Relaxed crystal structures

PtHfS4 (P-3m1), relaxed in r2SCAN+rVV10:
{"group": "P-3m1", "cell": {"a": 3.581, "c": 11.146}, "sites": [["Hf", "1a", 0, 0, 0], ["Pt", "1b", 0, 0, 0.5], ["S", "2d", "1/3", "2/3", 0.1311], ["S", "2d", "1/3", "2/3", 0.6087]]}

Pt2HfS6 (P-31m), relaxed in r2SCAN+rVV10:
{"group": "P-31m", "cell": {"a": 6.057, "c": 5.941}, "sites": [["Hf", "1a", 0, 0, 0], ["Pt", "2c", "1/3", "2/3", 0], ["S", "6k", 0.3524, 0, 0.2331]]}

PtHfS4 (R-3m), relaxed in r2SCAN+rVV10:
{"group": "R-3m", "cell": {"a": 3.579, "c": 34.473}, "sites": [["Hf", "3a", 0, 0, 0], ["Pt", "3b", 0, 0, 0.5], ["S", "6c", 0, 0, 0.3757], ["S", "6c", 0, 0, 0.1314]]}

Pt3Hf2SnS12 (C2/m), relaxed in r2SCAN+rVV10:
{"group": "C2/m", "cell": {"a": 6.21, "b": 10.756, "c": 11.662, "beta": 100.22}, "sites": [["Sn", "2a", 0, 0, 0], ["Hf", "4g", 0, 0.3333, 0], ["Pt", "2d", 0, 0.5, 0.5], ["Pt", "4h", 0, 0.1666, 0.5], ["S", "4i", 0.3787, 0, 0.1288], ["S", "8j", 0.375, 0.3321, 0.1288], ["S", "4i", 0.1315, 0, 0.3943], ["S", "8j", 0.1315, 0.3333, 0.3945]]}

Pt3Hf4SnS16 (R-3m), relaxed in r2SCAN+rVV10:
{"group": "R-3m", "cell": {"a": 7.191, "c": 34.83}, "sites": [["Hf", "3a", 0, 0, 0], ["Hf", "9e", 0.5, 0, 0], ["Sn", "3b", 0, 0, 0.5], ["Pt", "9d", 0.5, 0, 0.5], ["S", "6c", 0, 0, 0.3752], ["S", "18h", 0.5, 0.5, 0.375], ["S", "6c", 0, 0, 0.1318], ["S", "18h", 0.5104, 0.4896, 0.1293]]}

Pt2HfS6 (C2/m), relaxed in r2SCAN+rVV10:
{"group": "C2/m", "cell": {"a": 6.121, "b": 10.602, "c": 11.684, "beta": 100.08}, "sites": [["Pt", "2a", 0, 0, 0], ["Hf", "4g", 0, 0.3333, 0], ["Pt", "2d", 0, 0.5, 0.5], ["Pt", "4h", 0, 0.1667, 0.5], ["S", "4i", 0.3602, 0, 0.1254], ["S", "8j", 0.3827, 0.3408, 0.1254], ["S", "4i", 0.1305, 0, 0.3924], ["S", "8j", 0.1307, 0.3334, 0.3922]]}

Pt4Hf3S14 (R-3), relaxed in r2SCAN+rVV10:
{"group": "R-3", "cell": {"a": 9.418, "c": 34.455}, "sites": [["Pt", "3a", 0, 0, 0], ["Hf", "18f", 0.4253, 0.2827, -0.0001], ["Pt", "3b", 0, 0, 0.5], ["Pt", "18f", 0.4286, 0.2858, 0.5001], ["S", "18f", 0.1814, 0.2259, 0.0419], ["S", "18f", 0.477, 0.0946, 0.0424], ["S", "6c", 0, 0, 0.3758], ["S", "6c", 0, 0, 0.1313], ["S", "18f", 0.4283, 0.2858, 0.131], ["S", "18f", 0.5716, 0.7149, 0.1311]]}

Pt4Hf3S14 (P-3), relaxed in r2SCAN+rVV10:
{"group": "P-3", "cell": {"a": 9.413, "c": 11.974}, "sites": [["Pt", "1a", 0, 0, 0], ["Hf", "6g", 0.4259, 0.2837, 0.0003], ["Pt", "1b", 0, 0, 0.5], ["Pt", "6g", 0.2863, 0.4287, 0.4994], ["S", "6g", 0.1809, 0.2267, 0.1198], ["S", "6g", 0.4773, 0.0951, 0.1227], ["S", "2d", "1/3", "2/3", 0.123], ["S", "6g", 0.2393, 0.1899, 0.3981], ["S", "6g", 0.0952, 0.4756, 0.3969], ["S", "2d", "1/3", "2/3", 0.6021]]}

Pt7Hf6SnS28 (R-3), relaxed in r2SCAN+rVV10:
{"group": "R-3", "cell": {"a": 9.44, "c": 34.7}, "sites": [["Pt", "3a", 0, 0, 0], ["Hf", "18f", 0.4253, 0.2827, -0.0002], ["Sn", "3b", 0, 0, 0.5], ["Pt", "18f", 0.4301, 0.2867, 0.5], ["S", "18f", 0.1817, 0.2256, 0.0415], ["S", "18f", 0.4776, 0.0952, 0.0419], ["S", "6c", 0, 0, 0.3757], ["S", "6c", 0, 0, 0.1313], ["S", "18f", 0.4288, 0.2858, 0.1312], ["S", "18f", 0.5881, 0.7182, 0.129]]}

Pt5Hf4SnS20 (C2/m), relaxed in r2SCAN+rVV10:
{"group": "C2/m", "cell": {"a": 6.175, "b": 17.815, "c": 11.746, "beta": 99.57}, "sites": [["Pt", "2a", 0, 0, 0], ["Hf", "4g", 0, 0.1977, 0], ["Hf", "4g", 0, 0.4011, 0], ["Sn", "2d", 0, 0.5, 0.5], ["Pt", "4h", 0, 0.1008, 0.5], ["Pt", "4h", 0, 0.2992, 0.5], ["S", "4i", 0.3566, 0, 0.124], ["S", "8j", 0.3746, 0.2003, 0.1256], ["S", "8j", 0.3782, 0.4055, 0.1242], ["S", "4i", 0.1092, 0, 0.387], ["S", "8j", 0.133, 0.2002, 0.3933], ["S", "8j", 0.1419, 0.3929, 0.3868]]}

Pt5Hf4GeS20 (C2/m), relaxed in r2SCAN+rVV10:
{"group": "C2/m", "cell": {"a": 6.127, "b": 17.669, "c": 11.749, "beta": 99.71}, "sites": [["Pt", "2a", 0, 0, 0], ["Hf", "4g", 0, 0.1975, 0], ["Hf", "4g", 0, 0.4013, 0], ["Ge", "2d", 0, 0.5, 0.5], ["Pt", "4h", 0, 0.0991, 0.5], ["Pt", "4h", 0, 0.301, 0.5], ["S", "4i", 0.3582, 0, 0.1253], ["S", "8j", 0.3758, 0.2002, 0.1266], ["S", "8j", 0.3793, 0.4055, 0.1258], ["S", "4i", 0.1262, 0, 0.39], ["S", "8j", 0.1314, 0.1999, 0.3933], ["S", "8j", 0.1347, 0.3986, 0.3904]]}

Pt5Hf4SnS20 (P2/m), relaxed in r2SCAN+rVV10:
{"group": "P2/m", "cell": {"a": 6.213, "b": 3.589, "c": 27.791, "beta": 90.07}, "sites": [["Sn", "1a", 0, 0, 0], ["Pt", "1e", 0.5, 0.5, 0], ["Pt", "2m", -0.0018, 0, 0.1933], ["Pt", "2n", 0.4982, 0.5, 0.1936], ["Hf", "2m", -0.0006, 0, 0.3937], ["Hf", "2n", 0.4993, 0.5, 0.3937], ["S", "2m", 0.3522, 0, 0.0469], ["S", "2n", 0.8134, 0.5, 0.0504], ["S", "2m", 0.664, 0, 0.1503], ["S", "2n", 0.1651, 0.5, 0.1498], ["S", "2m", 0.3314, 0, 0.2371], ["S", "2n", 0.8321, 0.5, 0.2368], ["S", "2m", 0.6657, 0, 0.3413], ["S", "2n", 0.1657, 0.5, 0.3413], ["S", "2m", 0.3331, 0, 0.4461], ["S", "2n", 0.833, 0.5, 0.4461]]}

Pt5Hf4SnS20 (C2/m), relaxed in r2SCAN+rVV10:
{"group": "C2/m", "cell": {"a": 6.182, "b": 17.824, "c": 11.39, "beta": 90.13}, "sites": [["Pt", "2a", 0, 0, 0], ["Hf", "4g", 0, 0.198, 0], ["Hf", "4g", 0, 0.4012, 0], ["Sn", "2c", 0, 0, 0.5], ["Pt", "4h", 0, 0.2007, 0.5], ["Pt", "4h", 0, 0.3993, 0.5], ["S", "4i", 0.3183, 0, 0.126], ["S", "8j", 0.3353, 0.2002, 0.1275], ["S", "8j", 0.3394, 0.4053, 0.1264], ["S", "4i", 0.356, 0, 0.6151], ["S", "8j", 0.3332, 0.2, 0.6085], ["S", "8j", 0.3234, 0.3931, 0.6144]]}
